Relaxed structures: SrSn0.25Ti0.75O3/Y0.5Bi0.5GaO3 on SrTiO3(001)

Each layer is strained to the substrate's lattice, and an alloy is one ordered cell. In a superlattice, the layers' middles were held while the interfaces relaxed.

Bulk Y0.5Bi0.5GaO3, strained in its (001) plane, started from a⁻a⁻c⁺ tilts (Y0.5Bi0.5GaO3), relaxed in r2SCAN:
{"group": "P2_1/m", "cell": {"a": 5.524, "b": 7.536, "c": 5.524, "beta": 90.0}, "sites": [["Bi", "2e", 0.0132, 0.25, 0.5452], ["Ga", "2a", 0, 0, 0], ["Ga", "2d", 0.5, 0, 0.5], ["O", "2e", 0.1033, 0.75, 0.02], ["O", "2e", 0.4075, 0.75, 0.5375], ["O", "4f", 0.2083, 0.0516, 0.2908], ["O", "4f", 0.3042, 0.0499, 0.8014], ["Y", "2e", 0.491, 0.25, 0.0542]]}

Bulk Y0.5Bi0.5GaO3, strained in its (001) plane, started from a⁻a⁻c⁻ tilts (Y0.5Bi0.5GaO3), relaxed in r2SCAN:
{"group": "Pmma", "cell": {"a": 7.584, "b": 5.524, "c": 5.524}, "sites": [["Bi", "2e", 0.25, 0, 0.964], ["Ga", "2b", 0, 0.5, 0], ["Ga", "2c", 0, 0, 0.5], ["O", "2e", 0.25, 0, 0.4106], ["O", "2f", 0.25, 0.5, 0.1083], ["O", "8l", 0.0583, 0.2561, 0.7444], ["Y", "2f", 0.25, 0.5, 0.5137]]}

A superlattice of the two layers (6 Bi, 13 Ga, 72 O, 3 Sn, 11 Sr, 8 Ti and 7 Y atoms), relaxed in r2SCAN:
120
Lattice="5.524 0 0 0 5.524 0 0.0002 -0.0015 46.3972" pbc="T T T"
Sn 5.488 0.024 0.044
Ga 2.802 2.802 0.074
O 3.79 1.102 0.215
O 4.451 3.807 0.239
O 2.551 2.807 2.043
O 0.214 0.045 2.063
Sr 0 2.697 2.131
Sr 2.761 5.454 2.102
O 4.172 1.424 3.921
O 4.11 4.189 3.92
Ti 2.739 2.703 3.981
Ti 0.01 5.465 4.009
O 1.425 1.341 4.095
O 1.325 4.104 4.096
O 5.449 0.013 5.93
Sr 5.504 2.738 5.933
Sr 2.77 5.5 5.929
O 2.816 2.772 5.972
Sn 0 -0.001 7.966
O 3.862 1.168 7.967
O 1.169 1.661 7.964
Ti 2.762 2.761 7.966
O 4.355 3.862 7.968
O 1.662 4.355 7.964
O 0.002 -0.001 10.011
Sr 0 2.761 10.015
O 2.76 2.761 9.973
Sr 2.762 5.523 10.015
Ti 0 -0.001 11.949
O 4.232 1.471 11.947
Ti 2.762 2.761 11.949
O 4.053 4.231 11.947
O 1.472 1.291 11.951
O 1.292 4.052 11.95
Sr 2.762 -0.001 13.882
Sr 0 2.761 13.882
O 2.764 2.761 13.925
O 5.522 5.523 13.887
O 1.186 1.639 15.873
Ti 2.731 2.763 15.931
O 1.653 4.339 15.863
O 3.892 1.195 16.014
O 4.333 3.876 15.989
Sn 0.004 5.513 15.95
Sr 5.514 2.712 17.944
O 2.581 2.79 17.965
O 0.188 5.504 18.001
Sr 2.744 5.503 17.975
O 4.019 1.222 19.745
O 4.312 3.972 19.744
Ti 2.806 2.876 19.939
Ti 5.472 0.087 19.976
O 1.283 1.453 20.147
O 1.609 4.324 20.231
O 3.102 2.585 21.819
O 5.043 5.481 21.846
Y 2.723 0.306 21.926
Sr 0.037 2.937 21.881
O 1.256 1.507 23.402
O 1.713 4.421 23.395
Ga 2.734 2.756 23.762
Ga 0.059 5.504 23.78
O 3.9 1.105 24.076
O 4.379 3.921 24.119
Bi 5.441 2.519 25.642
Y 2.826 5.234 25.611
O 0.578 0.085 25.672
O 2.264 2.974 25.654
O 3.857 1.104 27.133
O 4.381 3.912 27.143
Ga 2.765 2.765 27.541
Ga 0.006 5.521 27.542
O 1.156 1.603 27.935
O 1.682 4.417 27.938
Y 2.71 0.295 29.435
O 3.276 2.548 29.431
Bi 0.081 3.008 29.427
O 4.951 5.414 29.43
O 1.151 1.605 30.937
O 1.68 4.425 30.95
Ga 0 -0.001 31.326
Ga 2.762 2.761 31.326
O 3.844 1.096 31.702
O 4.374 3.916 31.714
O 0.571 0.109 33.21
Bi 5.451 2.511 33.21
O 2.251 2.968 33.21
Y 2.812 5.223 33.21
O 3.844 1.096 34.717
O 4.374 3.916 34.705
Ga 0 -0.001 35.094
Ga 2.762 2.761 35.094
O 1.151 1.605 35.482
O 1.68 4.425 35.47
Y 2.713 0.298 36.978
O 3.273 2.553 36.978
Bi 0.073 3.01 36.978
O 4.954 5.412 36.978
O 1.157 1.602 38.46
O 1.68 4.424 38.475
Ga 0.005 0.002 38.848
Ga 2.755 2.765 38.854
O 3.852 1.107 39.237
O 4.368 3.925 39.249
O 0.583 0.108 40.716
Bi 5.425 2.517 40.73
O 2.252 2.974 40.735
Y 2.818 5.23 40.742
O 3.864 1.109 42.236
O 4.394 3.914 42.233
Ga 2.73 2.775 42.613
Ga 0.033 5.521 42.574
O 1.169 1.586 43.019
O 1.703 4.45 42.977
O 4.968 5.408 44.441
Y 2.705 0.341 44.495
O 3.247 2.591 44.484
Bi 5.505 3.005 44.51
O 1.176 1.642 46.083
O 1.691 4.424 46.086
